Relaxed structures: Ca4GeBr4

In Ca4GeBr4, every Ca atom was replaced by Mg or Sr. Each began in the structure of Ca4GeBr4, and the atoms and the lattice relaxed within its symmetry.

Ca4GeBr4 (P-43m), relaxed in PBEsol (GPAW):
{"group": "P-43m", "cell": {"a": 6.776}, "sites": [["Br", "1a", 0, 0, 0], ["Br", "3d", 0, 0, 0.5], ["Ca", "4e", 0.2557, 0.2557, 0.7442], ["Ge", "1b", 0.5, 0.5, 0.5]]}

Sr4GeBr4 (P-43m), held on the lattice of Ca4GeBr4, relaxed in PBEsol (GPAW):
{"group": "P-43m", "cell": {"a": 6.776}, "sites": [["Br", "1a", 0, 0, 0], ["Br", "3d", 0, 0, 0.5], ["Ge", "1b", 0.5, 0.5, 0.5], ["Sr", "4e", 0.2555, 0.2555, 0.7445]]}
